Relaxed structures from a DFT study of SiN(C(CH3)(NCH3))(CH3) adsorbed on Co/Si-terminated CoSi(100)

They can include metastable forms and reference structures, such as a clean host or a free molecule. Learned potentials proposed many of the starting structures, and made any amorphous part.

A slab (C4Co48H9N2Si49), relaxed in rev-vdW-DF2 with the first 48 atoms held:
112
Lattice="12.4992 0 0 -3.1248 9.3744 0 0 0 25" pbc="T T F"
Co 0 2.219 6
Co 6.25 2.219 6
Co 3.125 5.344 6
Co 9.374 5.344 6
Co 0 8.469 6
Co 6.25 8.469 6
Si 0.983 0 6.055
Si 7.232 0 6.055
Si 4.107 3.125 6.055
Si 10.357 3.125 6.055
Si 0.983 6.25 6.055
Si 7.232 6.25 6.055
Si 4.687 0.58 6.874
Si 10.937 0.58 6.874
Co 2.468 1.562 6.929
Co 8.718 1.562 6.929
Si 1.562 3.704 6.874
Si 7.812 3.704 6.874
Co -0.657 4.687 6.929
Co 5.593 4.687 6.929
Si -1.562 6.829 6.874
Si 4.687 6.829 6.874
Co 2.468 7.812 6.929
Co 8.718 7.812 6.929
Co 4.687 2.468 8.21
Co 10.937 2.468 8.21
Co 1.562 5.593 8.21
Co 7.812 5.593 8.21
Co -1.562 8.718 8.21
Co 4.687 8.718 8.21
Si 0.58 1.562 8.264
Si 6.829 1.562 8.264
Si 3.704 4.687 8.264
Si 9.954 4.687 8.264
Si 0.58 7.812 8.264
Si 6.829 7.812 8.264
Co 5.344 0 9.139
Co 11.594 0 9.139
Si 3.125 0.983 9.084
Si 9.374 0.983 9.084
Co 2.219 3.125 9.139
Co 8.469 3.125 9.139
Si 0 4.107 9.084
Si 6.25 4.107 9.084
Co -0.906 6.25 9.139
Co 5.344 6.25 9.139
Si 3.125 7.232 9.084
Si 9.374 7.232 9.084
Co 0.014 2.207 10.422
Co 6.237 2.225 10.384
Co 9.386 5.328 10.428
Co 3.133 5.354 10.428
Co 0.01 8.461 10.419
Co 6.268 8.476 10.442
Si 4.088 3.145 10.466
Si 10.359 3.118 10.5
Si 7.234 6.248 10.498
Si 0.981 6.255 10.506
Si -2.135 9.364 10.502
Si 4.116 9.361 10.506
Si 4.673 0.559 11.304
Si 10.974 0.564 11.292
Co 2.483 1.528 11.325
Si 1.56 3.688 11.308
Si 7.836 3.709 11.305
Co -0.643 4.647 11.315
Co 5.607 4.675 11.29
Si -1.549 6.804 11.303
Si 4.69 6.814 11.317
Co 2.489 7.802 11.342
Co 8.75 7.768 11.31
Co 8.726 1.564 11.373
Si 6.726 1.723 12.557
Co 4.656 2.527 12.568
Co 10.985 2.469 12.623
Co 1.6 5.604 12.616
Co 7.845 5.55 12.629
Co -1.477 8.721 12.62
Co 4.771 8.707 12.663
Si 3.72 4.692 12.848
Si 0.627 1.538 12.863
Si 9.958 4.596 12.867
Si 6.906 7.745 12.864
Si 0.658 7.808 12.92
Co 2.21 3.067 13.416
Co -0.912 6.181 13.392
Co 5.319 6.21 13.436
Co 8.521 9.286 13.386
Co 5.476 0.011 13.452
Si 9.581 0.846 13.472
Si 3.25 0.946 13.513
Si 0.089 4.059 13.484
Si 6.245 4.105 13.482
Si 3.198 7.179 13.535
Si 9.492 7.16 13.461
Co 8.347 2.858 13.726
Si 7.385 0.722 14.53
H 8.588 5.212 15.492
N 8.533 3.134 15.675
H 10.153 4.484 15.9
C 9.067 4.428 16.094
N 7.68 1.049 16.247
C 8.271 2.235 16.6
H 3.531 8.672 16.72
C 7.243 0.067 17.242
H 8.877 4.652 17.153
H 4.97 8.944 17.732
H 6.595 0.521 18.007
C 8.615 2.447 18.053
H 9.599 2.92 18.151
H 7.876 3.099 18.546
H 8.64 1.499 18.598

A slab (C4Co48H9N2Si49), relaxed in rev-vdW-DF2 with the first 48 atoms held:
112
Lattice="12.4992 0 0 -3.1248 9.3744 0 0 0 25" pbc="T T F"
Co 0 2.219 6
Co 6.25 2.219 6
Co 3.125 5.344 6
Co 9.374 5.344 6
Co 0 8.469 6
Co 6.25 8.469 6
Si 0.983 0 6.055
Si 7.232 0 6.055
Si 4.107 3.125 6.055
Si 10.357 3.125 6.055
Si 0.983 6.25 6.055
Si 7.232 6.25 6.055
Si 4.687 0.58 6.874
Si 10.937 0.58 6.874
Co 2.468 1.562 6.929
Co 8.718 1.562 6.929
Si 1.562 3.704 6.874
Si 7.812 3.704 6.874
Co -0.657 4.687 6.929
Co 5.593 4.687 6.929
Si -1.562 6.829 6.874
Si 4.687 6.829 6.874
Co 2.468 7.812 6.929
Co 8.718 7.812 6.929
Co 4.687 2.468 8.21
Co 10.937 2.468 8.21
Co 1.562 5.593 8.21
Co 7.812 5.593 8.21
Co -1.562 8.718 8.21
Co 4.687 8.718 8.21
Si 0.58 1.562 8.264
Si 6.829 1.562 8.264
Si 3.704 4.687 8.264
Si 9.954 4.687 8.264
Si 0.58 7.812 8.264
Si 6.829 7.812 8.264
Co 5.344 0 9.139
Co 11.594 0 9.139
Si 3.125 0.983 9.084
Si 9.374 0.983 9.084
Co 2.219 3.125 9.139
Co 8.469 3.125 9.139
Si 0 4.107 9.084
Si 6.25 4.107 9.084
Co -0.906 6.25 9.139
Co 5.344 6.25 9.139
Si 3.125 7.232 9.084
Si 9.374 7.232 9.084
Co 0.013 2.205 10.425
Co 6.263 2.238 10.43
Co 3.142 5.338 10.426
Co 9.394 5.338 10.436
Co 0.01 8.462 10.419
Co 6.236 8.467 10.396
Si 7.216 0.023 10.469
Si 4.11 3.135 10.504
Si 10.363 3.119 10.5
Si 0.985 6.241 10.491
Si 7.246 6.234 10.496
Si -2.145 9.365 10.5
Si 4.681 0.58 11.304
Si 10.956 0.57 11.304
Co 2.48 1.53 11.316
Co 8.732 1.542 11.304
Si 1.574 3.68 11.302
Si 7.832 3.694 11.307
Co -0.62 4.646 11.312
Si -1.538 6.811 11.297
Si 4.678 6.812 11.328
Co 2.471 7.795 11.293
Co 8.742 7.769 11.346
Co 5.61 4.708 11.361
Co 4.732 2.498 12.62
Co 10.98 2.452 12.619
Co 1.64 5.61 12.609
Si 6.709 7.917 12.579
Co -1.515 8.732 12.618
Co 4.648 8.758 12.577
Co 7.901 5.588 12.652
Si 3.766 4.686 12.84
Si 0.618 7.812 12.835
Si 0.591 1.499 12.883
Si 6.861 1.555 12.866
Si 10.03 4.648 12.871
Co 2.217 3.072 13.399
Co 8.473 3.075 13.417
Co -0.838 6.171 13.388
Si 3.164 7.228 13.448
Co 2.195 9.344 13.413
Si 3.214 0.951 13.487
Si 9.413 0.967 13.505
Si 0.121 4.043 13.473
Si 6.364 4.023 13.48
Si 9.626 7.157 13.547
Co 8.343 9.24 13.491
Co 5.449 6.194 13.672
Si 7.547 7.053 14.521
H 3.602 4.59 15.405
N 5.124 6.022 15.661
C 3.883 5.387 16.109
H 3.048 6.112 16.123
N 7.154 6.974 16.24
C 5.933 6.468 16.598
H 9.035 7.747 16.689
H 3.975 4.927 17.102
C 8.112 7.482 17.223
H 7.744 8.393 17.722
H 8.361 6.723 17.979
C 5.571 6.458 18.061
H 4.514 6.713 18.202
H 5.739 5.463 18.503
H 6.171 7.178 18.623

A slab (C4Co48H9N2Si49), relaxed in rev-vdW-DF2 with the first 48 atoms held:
112
Lattice="12.4992 0 0 -3.1248 9.3744 0 0 0 25" pbc="T T F"
Co 0 2.219 6
Co 6.25 2.219 6
Co 3.125 5.344 6
Co 9.374 5.344 6
Co 0 8.469 6
Co 6.25 8.469 6
Si 0.983 0 6.055
Si 7.232 0 6.055
Si 4.107 3.125 6.055
Si 10.357 3.125 6.055
Si 0.983 6.25 6.055
Si 7.232 6.25 6.055
Si 4.687 0.58 6.874
Si 10.937 0.58 6.874
Co 2.468 1.562 6.929
Co 8.718 1.562 6.929
Si 1.562 3.704 6.874
Si 7.812 3.704 6.874
Co -0.657 4.687 6.929
Co 5.593 4.687 6.929
Si -1.562 6.829 6.874
Si 4.687 6.829 6.874
Co 2.468 7.812 6.929
Co 8.718 7.812 6.929
Co 4.687 2.468 8.21
Co 10.937 2.468 8.21
Co 1.562 5.593 8.21
Co 7.812 5.593 8.21
Co -1.562 8.718 8.21
Co 4.687 8.718 8.21
Si 0.58 1.562 8.264
Si 6.829 1.562 8.264
Si 3.704 4.687 8.264
Si 9.954 4.687 8.264
Si 0.58 7.812 8.264
Si 6.829 7.812 8.264
Co 5.344 0 9.139
Co 11.594 0 9.139
Si 3.125 0.983 9.084
Si 9.374 0.983 9.084
Co 2.219 3.125 9.139
Co 8.469 3.125 9.139
Si 0 4.107 9.084
Si 6.25 4.107 9.084
Co -0.906 6.25 9.139
Co 5.344 6.25 9.139
Si 3.125 7.232 9.084
Si 9.374 7.232 9.084
Co 0.018 2.218 10.431
Co 6.255 2.213 10.417
Co 3.136 5.343 10.425
Co 9.389 5.336 10.416
Co 0.006 8.462 10.429
Co 6.258 8.481 10.403
Si 4.107 3.133 10.511
Si 10.364 3.131 10.485
Si 0.984 6.246 10.508
Si 7.232 6.24 10.472
Si -2.143 9.369 10.503
Si 4.106 9.368 10.469
Si 4.682 0.57 11.304
Si 10.964 0.588 11.295
Co 2.491 1.538 11.318
Co 8.741 1.55 11.326
Si 1.576 3.701 11.31
Si 7.821 3.653 11.322
Co -0.633 4.659 11.312
Co 5.591 4.684 11.34
Si -1.567 6.807 11.314
Si 4.693 6.811 11.313
Co 2.486 7.778 11.323
Co 8.727 7.768 11.335
Co 4.756 2.515 12.644
Co 10.97 2.507 12.61
Co 7.834 5.51 12.561
Co 1.638 5.618 12.638
Co -1.531 8.725 12.618
Co 4.707 8.735 12.577
Si 6.845 1.51 12.711
Si 6.816 7.901 12.682
Si 9.963 4.644 12.847
Si 0.606 1.551 12.871
Si 0.6 7.789 12.855
Si 3.776 4.707 12.953
Co 2.222 3.083 13.403
Co -0.932 6.182 13.414
Co 2.207 9.323 13.408
Co 8.445 9.34 13.391
Si 3.219 0.942 13.466
Si 9.479 0.928 13.497
Si 0.104 4.076 13.471
Co 5.464 6.238 13.499
Si 3.257 7.207 13.514
Co 8.472 2.973 13.562
Si 6.281 4.082 13.582
Si 9.436 7.191 13.551
Si 7.435 6.365 14.738
N 7.165 3.289 15.087
H 5.58 1.917 15.279
C 8.258 3.85 15.742
C 6.472 2.22 15.843
N 8.329 5.199 15.854
H 7.104 1.334 15.99
H 10.401 5.581 16.169
H 9.033 1.94 16.39
H 10.144 3.293 16.61
C 9.419 5.773 16.643
C 9.088 2.997 16.666
H 9.279 6.861 16.687
H 6.154 2.625 16.818
H 8.757 3.111 17.715
H 9.426 5.374 17.668

A slab (C4Co48H9N2Si49), relaxed in rev-vdW-DF2 with the first 48 atoms held:
112
Lattice="12.4992 0 0 -3.1248 9.3744 0 0 0 25" pbc="T T F"
Co 0 2.219 6
Co 6.25 2.219 6
Co 3.125 5.344 6
Co 9.374 5.344 6
Co 0 8.469 6
Co 6.25 8.469 6
Si 0.983 0 6.055
Si 7.232 0 6.055
Si 4.107 3.125 6.055
Si 10.357 3.125 6.055
Si 0.983 6.25 6.055
Si 7.232 6.25 6.055
Si 4.687 0.58 6.874
Si 10.937 0.58 6.874
Co 2.468 1.562 6.929
Co 8.718 1.562 6.929
Si 1.562 3.704 6.874
Si 7.812 3.704 6.874
Co -0.657 4.687 6.929
Co 5.593 4.687 6.929
Si -1.562 6.829 6.874
Si 4.687 6.829 6.874
Co 2.468 7.812 6.929
Co 8.718 7.812 6.929
Co 4.687 2.468 8.21
Co 10.937 2.468 8.21
Co 1.562 5.593 8.21
Co 7.812 5.593 8.21
Co -1.562 8.718 8.21
Co 4.687 8.718 8.21
Si 0.58 1.562 8.264
Si 6.829 1.562 8.264
Si 3.704 4.687 8.264
Si 9.954 4.687 8.264
Si 0.58 7.812 8.264
Si 6.829 7.812 8.264
Co 5.344 0 9.139
Co 11.594 0 9.139
Si 3.125 0.983 9.084
Si 9.374 0.983 9.084
Co 2.219 3.125 9.139
Co 8.469 3.125 9.139
Si 0 4.107 9.084
Si 6.25 4.107 9.084
Co -0.906 6.25 9.139
Co 5.344 6.25 9.139
Si 3.125 7.232 9.084
Si 9.374 7.232 9.084
Co 0.014 2.205 10.426
Co 6.263 2.237 10.43
Co 3.142 5.339 10.426
Co 9.395 5.337 10.436
Co 0.01 8.462 10.419
Co 6.236 8.466 10.396
Si 7.216 0.022 10.468
Si 4.11 3.135 10.504
Si 10.363 3.117 10.5
Si 0.985 6.241 10.492
Si 7.246 6.234 10.494
Si -2.144 9.365 10.5
Si 4.681 0.581 11.303
Si 10.956 0.568 11.307
Co 2.481 1.529 11.316
Co 8.733 1.541 11.304
Si 1.575 3.681 11.302
Si 7.833 3.694 11.306
Co -0.62 4.645 11.312
Si -1.538 6.812 11.296
Si 4.677 6.81 11.329
Co 2.471 7.795 11.295
Co 8.742 7.771 11.344
Co 5.61 4.708 11.36
Co 10.979 2.45 12.62
Co 4.732 2.499 12.62
Co 1.641 5.609 12.611
Co 7.899 5.593 12.65
Si 6.71 7.913 12.579
Co -1.516 8.732 12.618
Co 4.65 8.757 12.575
Si 3.768 4.683 12.848
Si 0.619 7.811 12.836
Si 0.588 1.496 12.882
Si 6.862 1.554 12.864
Si 10.03 4.648 12.869
Co 2.215 3.07 13.399
Co 8.474 3.075 13.416
Co -0.838 6.171 13.386
Co 2.195 9.345 13.411
Si 3.214 0.95 13.486
Si 9.412 0.965 13.507
Si 0.119 4.042 13.472
Si 6.368 4.022 13.473
Si 3.168 7.232 13.452
Si 9.623 7.153 13.54
Co 8.339 9.231 13.504
Co 5.448 6.193 13.677
Si 7.546 7.043 14.526
H 3.114 5.456 15.422
N 5.154 5.931 15.667
C 3.934 5.257 16.121
H 4.075 4.161 16.153
N 7.232 6.784 16.243
C 6.06 6.166 16.593
H 8.977 7.817 16.716
H 3.61 5.605 17.113
C 8.215 7.219 17.235
H 8.724 6.368 17.714
C 5.872 5.753 18.029
H 7.755 7.854 18.008
H 5.488 4.726 18.085
H 5.144 6.405 18.537
H 6.811 5.797 18.589

A slab (C4Co48H9N2Si49), relaxed in rev-vdW-DF2 with the first 48 atoms held:
112
Lattice="12.4992 0 0 -3.1248 9.3744 0 0 0 25" pbc="T T F"
Co 0 2.219 6
Co 6.25 2.219 6
Co 3.125 5.344 6
Co 9.374 5.344 6
Co 0 8.469 6
Co 6.25 8.469 6
Si 0.983 0 6.055
Si 7.232 0 6.055
Si 4.107 3.125 6.055
Si 10.357 3.125 6.055
Si 0.983 6.25 6.055
Si 7.232 6.25 6.055
Si 4.687 0.58 6.874
Si 10.937 0.58 6.874
Co 2.468 1.562 6.929
Co 8.718 1.562 6.929
Si 1.562 3.704 6.874
Si 7.812 3.704 6.874
Co -0.657 4.687 6.929
Co 5.593 4.687 6.929
Si -1.562 6.829 6.874
Si 4.687 6.829 6.874
Co 2.468 7.812 6.929
Co 8.718 7.812 6.929
Co 4.687 2.468 8.21
Co 10.937 2.468 8.21
Co 1.562 5.593 8.21
Co 7.812 5.593 8.21
Co -1.562 8.718 8.21
Co 4.687 8.718 8.21
Si 0.58 1.562 8.264
Si 6.829 1.562 8.264
Si 3.704 4.687 8.264
Si 9.954 4.687 8.264
Si 0.58 7.812 8.264
Si 6.829 7.812 8.264
Co 5.344 0 9.139
Co 11.594 0 9.139
Si 3.125 0.983 9.084
Si 9.374 0.983 9.084
Co 2.219 3.125 9.139
Co 8.469 3.125 9.139
Si 0 4.107 9.084
Si 6.25 4.107 9.084
Co -0.906 6.25 9.139
Co 5.344 6.25 9.139
Si 3.125 7.232 9.084
Si 9.374 7.232 9.084
Co 0.014 2.207 10.422
Co 6.237 2.225 10.384
Co 9.386 5.328 10.428
Co 3.133 5.354 10.428
Co 0.01 8.461 10.419
Co 6.268 8.476 10.442
Si 4.087 3.145 10.466
Si 10.359 3.118 10.501
Si 7.234 6.248 10.498
Si 0.981 6.255 10.506
Si -2.135 9.364 10.502
Si 4.116 9.361 10.506
Si 4.673 0.559 11.304
Si 10.974 0.564 11.293
Co 2.483 1.528 11.325
Si 1.56 3.688 11.308
Si 7.836 3.709 11.305
Co -0.643 4.647 11.315
Co 5.607 4.675 11.29
Si -1.549 6.804 11.303
Si 4.69 6.814 11.317
Co 2.489 7.802 11.342
Co 8.75 7.768 11.31
Co 8.726 1.564 11.373
Si 6.726 1.723 12.557
Co 4.656 2.527 12.568
Co 10.985 2.469 12.623
Co 1.6 5.604 12.616
Co 7.845 5.55 12.629
Co -1.477 8.721 12.62
Co 4.77 8.707 12.663
Si 3.72 4.693 12.848
Si 0.627 1.538 12.863
Si 9.958 4.596 12.867
Si 6.906 7.745 12.863
Si 0.658 7.808 12.92
Co 2.21 3.067 13.416
Co -0.912 6.181 13.392
Co 5.319 6.211 13.436
Co 8.52 9.286 13.386
Co 5.475 0.011 13.452
Si 9.581 0.846 13.472
Si 3.25 0.946 13.513
Si 0.089 4.059 13.483
Si 6.245 4.105 13.482
Si 3.198 7.18 13.535
Si 9.492 7.16 13.461
Co 8.346 2.858 13.726
Si 7.383 0.723 14.53
H 8.601 5.21 15.493
N 8.536 3.132 15.675
H 10.162 4.474 15.901
C 9.076 4.423 16.095
N 7.678 1.049 16.247
C 8.272 2.234 16.6
H 3.526 8.674 16.718
C 7.238 0.067 17.242
H 8.888 4.648 17.154
H 4.965 8.942 17.731
H 6.591 0.522 18.006
C 8.614 2.446 18.054
H 9.602 2.91 18.153
H 7.881 3.106 18.544
H 8.629 1.499 18.601
